Relaxed surfaces of TcTi15Pb8O39N (Pm)

Miller indices refer to the conventional cell with roughly a = 10.1 Å, b = 7.7 Å, c = 10.8 Å, beta = 89.7°. A slab's termination, or an adsorbate's site, needn't be the most stable one. Unless it was free, the lattice is the bulk crystal's, which may come from another functional.

A (100) slab (2 N, 78 O, 16 Pb, 2 Tc and 30 Ti atoms), relaxed in r2SCAN with the first 76 atoms held:
128
Lattice="7.691 0 0 0 10.9424 0 0 0 35.8661" pbc="T T F"
O 3.846 6.254 12.013
O 0 6.394 12.144
Pb 0 3.529 12.463
Pb 3.846 3.842 12.488
O 1.76 1.672 12.822
O 5.931 1.672 12.822
O 0 9.204 13.144
O 3.846 9.158 13.159
Pb 1.905 7.276 13.539
Pb 5.786 7.276 13.539
O 1.992 4.519 13.905
O 5.699 4.519 13.905
Ti 1.909 0.989 14.43
Ti 5.782 0.989 14.43
O 3.846 0.684 14.529
O 0 0.686 14.766
O 1.925 10.015 15.004
O 5.766 10.015 15.004
Ti 3.846 9.761 15.243
O 0 7.803 15.289
Ti 0 9.715 15.291
O 3.846 7.902 15.404
O 1.95 2.302 15.722
O 5.741 2.302 15.722
Ti 1.963 4.247 15.671
Ti 5.728 4.247 15.671
O 0 4.383 15.919
O 3.846 4.473 16.075
O 1.966 6.163 16.113
O 5.725 6.163 16.113
Tc 0 6.349 16.58
Ti 3.846 6.447 16.566
O 3.846 10.218 17.049
O 0 9.965 17.089
Pb 0 2.056 17.441
Pb 3.846 1.687 17.634
O 1.776 3.814 17.884
O 5.915 3.814 17.884
N 0 6.863 18.122
O 3.846 7.045 18.183
Pb 1.94 9.348 18.425
Pb 5.751 9.348 18.425
O 2.034 0.732 19.011
O 5.657 0.732 19.011
Ti 1.91 4.426 19.521
Ti 5.781 4.426 19.521
O 3.846 4.701 19.722
O 0 4.688 19.947
O 1.91 6.324 20.1
O 5.781 6.324 20.1
Ti 3.846 6.626 20.334
O 0 8.519 20.34
O 3.846 8.526 20.382
Ti 0 6.599 20.477
O 1.928 3.009 20.697
O 5.763 3.009 20.697
Ti 1.937 1.109 20.8
Ti 5.754 1.109 20.8
O 0 0.803 20.957
O 3.846 0.844 21.163
O 1.925 10.166 21.418
O 5.766 10.166 21.418
Ti 0 9.847 21.605
Ti 3.846 9.851 21.65
O 3.846 6.23 22.104
O 0 6.37 22.235
Pb 0 3.505 22.555
Pb 3.846 3.818 22.579
O 1.76 1.648 22.913
O 5.931 1.648 22.913
O 0 9.18 23.236
O 3.846 9.134 23.25
Pb 1.905 7.252 23.63
Pb 5.786 7.252 23.63
O 1.992 4.495 23.996
O 5.699 4.495 23.996
Pb 3.846 1.926 7.693
Pb 0 1.985 7.86
O 1.735 3.573 7.854
O 5.956 3.573 7.854
O 2.188 1.077 8.976
O 5.503 1.077 8.976
Ti 1.904 4.452 9.388
Ti 5.787 4.452 9.388
O 3.846 4.805 9.419
O 0 4.823 9.632
O 1.918 6.388 9.905
O 5.773 6.388 9.905
Ti 3.846 6.664 10.302
O 0 8.496 10.306
O 3.846 8.483 10.323
Ti 0 6.662 10.405
O 0 0.881 10.742
O 1.907 3.182 10.703
O 5.784 3.182 10.703
Ti 1.966 1.16 10.759
Ti 5.725 1.16 10.759
O 3.846 0.901 11.157
O 1.922 10.249 11.354
O 5.769 10.249 11.354
Ti 0 9.866 11.473
Ti 3.846 9.854 11.525
O 3.846 0.607 24.611
Ti 1.896 0.996 24.558
Ti 5.795 0.996 24.558
O 0 0.594 24.793
O 1.929 9.961 25.129
O 5.762 9.961 25.129
Ti 3.846 9.723 25.247
O 0 7.691 25.334
Ti 0 9.656 25.305
O 3.846 7.739 25.376
Ti 1.952 4.177 25.722
Ti 5.739 4.177 25.722
O 1.928 2.348 25.763
O 5.763 2.348 25.763
O 3.846 4.439 26.213
O 0 4.44 26.255
O 1.96 6.068 26.408
O 5.731 6.068 26.408
Ti 3.846 6.419 26.653
Tc 0 6.381 26.815
O 0 9.671 27.135
O 3.846 9.868 27.114
O 3.846 7.326 28.185
Pb 2.021 8.992 28.231
Pb 5.67 8.992 28.231
N 0 6.931 28.362
